Relaxed structures: I41/amd Sn(100) on Fm-3m LaSe(100)

6 cells of Sn(100) on 6 of LaSe(100), with [001] along [01-3]; the film is strained by +2.7% and −3.1% in the plane and +0.7% along its normal. The learned potential PET-MAD placed the film on the substrate, for up to three pairs of terminations. DFT then relaxed up to 6 Å on each side of the interface, with the rest of the substrate held and the rest of the film rigid, and the same atoms of each slab alone.

The interface (La24Se24Sn48), relaxed in r2SCAN+rVV10:
96
Lattice="4.3016 8.6033 0 -8.6033 8.6033 0 0 0 34.56" pbc="T T F"
Se -0.001 0.008 6.664
Se -4.303 4.31 6.664
Se -0.001 4.31 6.664
Se -4.303 8.611 6.664
Se -0.001 8.611 6.664
Se -4.303 12.913 6.664
La -2.153 2.159 6.957
La -6.455 6.461 6.957
La -2.153 6.461 6.957
La 2.149 6.461 6.957
La -6.455 10.762 6.957
La -2.153 10.762 6.957
La -0.001 0.003 9.814
La -4.303 4.304 9.814
La -0.001 4.304 9.814
La -4.303 8.606 9.814
La -0.001 8.606 9.814
La -4.303 12.908 9.814
Se -2.152 2.154 9.859
Se -6.454 6.455 9.859
Se -2.152 6.455 9.859
Se 2.15 6.455 9.859
Se -6.454 10.757 9.859
Se -2.152 10.757 9.859
La 2.143 6.452 12.847
La -6.45 10.749 12.834
La -2.156 10.748 12.84
La 2.149 10.748 12.848
La -2.15 15.049 12.837
La -2.147 6.442 12.854
Se 0 4.293 13.007
Se -4.3 8.591 12.997
Se -0.005 8.602 13.009
Se 4.301 8.599 13.002
Se -4.306 12.905 12.995
Se 0 12.897 13.007
Se -2.135 6.387 15.807
Se 2.128 6.492 15.788
Se -6.426 10.738 15.762
Se -2.186 10.737 15.776
Se 2.147 10.749 15.81
Se -2.15 15.029 15.769
La -8.587 8.626 16.346
La 0.049 4.282 16.433
La -4.289 8.549 16.375
La -0.022 12.85 16.377
La -4.331 12.918 16.377
La -0.039 8.609 16.454
Sn 0.262 2.072 19.035
Sn -6.328 8.421 19.015
Sn -2.237 8.46 19.048
Sn -4.337 10.704 18.995
Sn -6.387 12.98 19.013
Sn -4.39 15.231 18.993
Sn -4.253 6.203 19.078
Sn 0.071 6.506 19.141
Sn -0.241 10.792 19.081
Sn -2.332 12.994 19.051
Sn -2.012 4.152 19.186
Sn 2.107 8.843 19.184
Sn -4.136 4.861 21.838
Sn -0.837 5.136 21.839
Sn -2.726 7.696 21.837
Sn 0.749 7.824 21.836
Sn 2.032 10.795 21.773
Sn -4.844 15.877 21.846
Sn 0.727 1.626 21.893
Sn 2.189 4.44 21.889
Sn -5.778 8.001 21.861
Sn -1.138 10.396 21.856
Sn -4.251 10.83 21.871
Sn -2.83 13.62 21.885
Sn 1.103 2.272 24.824
Sn -0.919 4.568 24.819
Sn -3.915 5.139 24.824
Sn 2.537 5.139 24.824
Sn -5.937 7.436 24.819
Sn 0.515 7.436 24.819
Sn -2.481 8.007 24.824
Sn 3.971 8.007 24.824
Sn -4.504 10.303 24.819
Sn 1.949 10.303 24.819
Sn -1.047 10.875 24.824
Sn -3.07 13.171 24.819
Sn -2.185 2.189 27.77
Sn -4.103 4.645 27.771
Sn -0.751 5.056 27.77
Sn -2.669 7.513 27.771
Sn -5.769 7.924 27.77
Sn 0.683 7.924 27.77
Sn -7.688 10.381 27.771
Sn -1.236 10.381 27.771
Sn -4.335 10.792 27.77
Sn -6.254 13.248 27.771
Sn -2.902 13.66 27.77
Sn -4.82 16.116 27.771

The strained slab of I41/amd Sn(100) alone (Sn48), relaxed in r2SCAN+rVV10:
48
Lattice="4.3016 8.6033 0 -8.6033 8.6033 0 0 0 22.4" pbc="T T F"
Sn -4.12 4.652 6.821
Sn -0.765 5.028 6.82
Sn -2.686 7.52 6.821
Sn -5.783 7.895 6.82
Sn 0.67 7.896 6.82
Sn -7.704 10.387 6.822
Sn -1.252 10.388 6.821
Sn -4.349 10.763 6.82
Sn 2.103 10.764 6.82
Sn -6.27 13.255 6.822
Sn -2.916 13.631 6.82
Sn -4.837 16.123 6.822
Sn 0.992 2.1 9.715
Sn -0.87 4.697 9.711
Sn -4.027 4.967 9.714
Sn 2.426 4.968 9.715
Sn -5.888 7.564 9.711
Sn 0.564 7.564 9.711
Sn -2.593 7.835 9.714
Sn 3.86 7.835 9.715
Sn -4.454 10.432 9.711
Sn 1.998 10.432 9.711
Sn -1.159 10.703 9.714
Sn -3.021 13.3 9.711
Sn 1.079 2.25 12.674
Sn -0.943 4.546 12.669
Sn -3.94 5.117 12.674
Sn 2.513 5.117 12.674
Sn -5.962 7.413 12.669
Sn 0.491 7.413 12.669
Sn -2.506 7.985 12.674
Sn 3.947 7.985 12.674
Sn -4.528 10.281 12.669
Sn 1.925 10.281 12.669
Sn -1.072 10.853 12.674
Sn -3.094 13.149 12.669
Sn -4.128 4.623 15.621
Sn -0.775 5.035 15.62
Sn -2.694 7.491 15.621
Sn -5.794 7.902 15.62
Sn 0.659 7.902 15.62
Sn -7.712 10.359 15.621
Sn -1.26 10.359 15.621
Sn -4.36 10.77 15.62
Sn 2.093 10.77 15.62
Sn -6.279 13.226 15.621
Sn -2.926 13.638 15.62
Sn -4.845 16.094 15.621
